Relaxed surfaces of Pd2GaGe (P21)

Miller indices refer to the conventional cell with roughly a = 5.0 Å, b = 5.0 Å, c = 5.0 Å, beta = 90.3°. A slab's termination, or an adsorbate's site, needn't be the most stable one. Unless it was free, the lattice is the bulk crystal's, which may come from another functional.

A (100) slab with C added as an adsorbate (1 C, 4 Ga, 4 Ge and 8 Pd atoms), relaxed in RPBE with the first 10 atoms held:
17
Lattice="5.0423 0 0 0 5.0556 0 0 0 22.9648" pbc="T T F"
Ge 0.841 0.715 6.038
Pd 1.75 3.263 6.162
Ga 4.236 3.154 6.702
Pd 3.266 0.69 7.057
Ga 1.708 2.193 8.505
Pd 0.716 4.695 8.51
Ge 3.328 4.645 9.373
Pd 4.327 2.11 9.531
Pd 1.806 3.16 10.934
Ge 0.806 0.626 11.092
Ga 4.214 3.14 11.947
Pd 3.256 0.599 11.964
Pd 0.742 4.599 13.462
Ga 1.667 2.307 14.015
C 2.631 0.551 14.072
Pd 4.234 2.116 14.276
Ge 3.771 4.5 15.192

A (100) slab with C added as an adsorbate (1 C, 4 Ga, 4 Ge and 8 Pd atoms), relaxed in RPBE with the first 10 atoms held:
17
Lattice="5.0423 0 0 0 5.0556 0 0 0 22.9648" pbc="T T F"
Ge 0.841 0.715 6.038
Pd 1.75 3.263 6.162
Ga 4.236 3.154 6.702
Pd 3.266 0.69 7.057
Ga 1.708 2.193 8.505
Pd 0.716 4.695 8.51
Ge 3.328 4.645 9.373
Pd 4.327 2.11 9.531
Pd 1.806 3.16 10.934
Ge 0.806 0.626 11.092
Ga 4.239 3.133 11.952
Pd 3.232 0.594 12.067
Pd 0.614 4.739 13.532
Ga 1.767 2.22 13.754
C 3.77 0.233 14.149
Pd 4.322 2.17 14.345
Ge 2.742 4.212 15.408

A (100) slab (4 Ga, 4 Ge and 8 Pd atoms), relaxed in RPBE with the first 10 atoms held:
16
Lattice="5.0423 0 0 0 5.0556 0 0 0 22.9648" pbc="T T F"
Ge 0.841 0.715 6.038
Pd 1.75 3.263 6.162
Ga 4.236 3.154 6.702
Pd 3.266 0.69 7.057
Ga 1.708 2.193 8.505
Pd 0.716 4.695 8.51
Ge 3.328 4.645 9.373
Pd 4.327 2.11 9.531
Pd 1.806 3.16 10.934
Ge 0.806 0.626 11.092
Pd 3.246 0.568 11.956
Ga 4.229 3.074 11.963
Pd 0.759 4.559 13.402
Ga 1.729 2.098 13.767
Pd 4.29 1.993 14.308
Ge 3.38 4.557 14.426

A (100) slab with CH3 added as an adsorbate (1 C, 4 Ga, 4 Ge, 3 H and 8 Pd atoms), relaxed in RPBE with the first 10 atoms held:
20
Lattice="5.0423 0 0 0 5.0556 0 0 0 22.9648" pbc="T T F"
Ge 0.841 0.715 6.038
Pd 1.75 3.263 6.162
Ga 4.236 3.154 6.702
Pd 3.266 0.69 7.057
Ga 1.708 2.193 8.505
Pd 0.716 4.695 8.51
Ge 3.328 4.645 9.373
Pd 4.327 2.11 9.531
Pd 1.806 3.16 10.934
Ge 0.806 0.626 11.092
Ga 4.263 3.131 11.913
Pd 3.218 0.59 11.992
Pd 0.758 4.654 13.447
Ga 1.766 2.229 13.709
Pd 4.319 2.115 14.229
Ge 3.396 4.59 14.559
C 3.119 4.863 16.563
H 2.446 0.653 16.755
H 2.673 3.94 16.961
H 4.094 5.038 17.04

A (100) slab with CH3 added as an adsorbate (1 C, 4 Ga, 4 Ge, 3 H and 8 Pd atoms), relaxed in RPBE with the first 10 atoms held:
20
Lattice="5.0423 0 0 0 5.0556 0 0 0 22.9648" pbc="T T F"
Ge 0.841 0.715 6.038
Pd 1.75 3.263 6.162
Ga 4.236 3.154 6.702
Pd 3.266 0.69 7.057
Ga 1.708 2.193 8.505
Pd 0.716 4.695 8.51
Ge 3.328 4.645 9.373
Pd 4.327 2.11 9.531
Pd 1.806 3.16 10.934
Ge 0.806 0.626 11.092
Pd 3.249 0.595 11.966
Ga 4.216 3.022 12.015
Pd 0.733 4.548 13.389
Ga 1.649 2.088 13.833
Ge 3.298 4.585 14.4
Pd 4.189 1.891 14.498
C 4.378 1.999 16.637
H 4.93 2.921 16.852
H 4.938 1.125 16.989
H 3.383 2.027 17.093
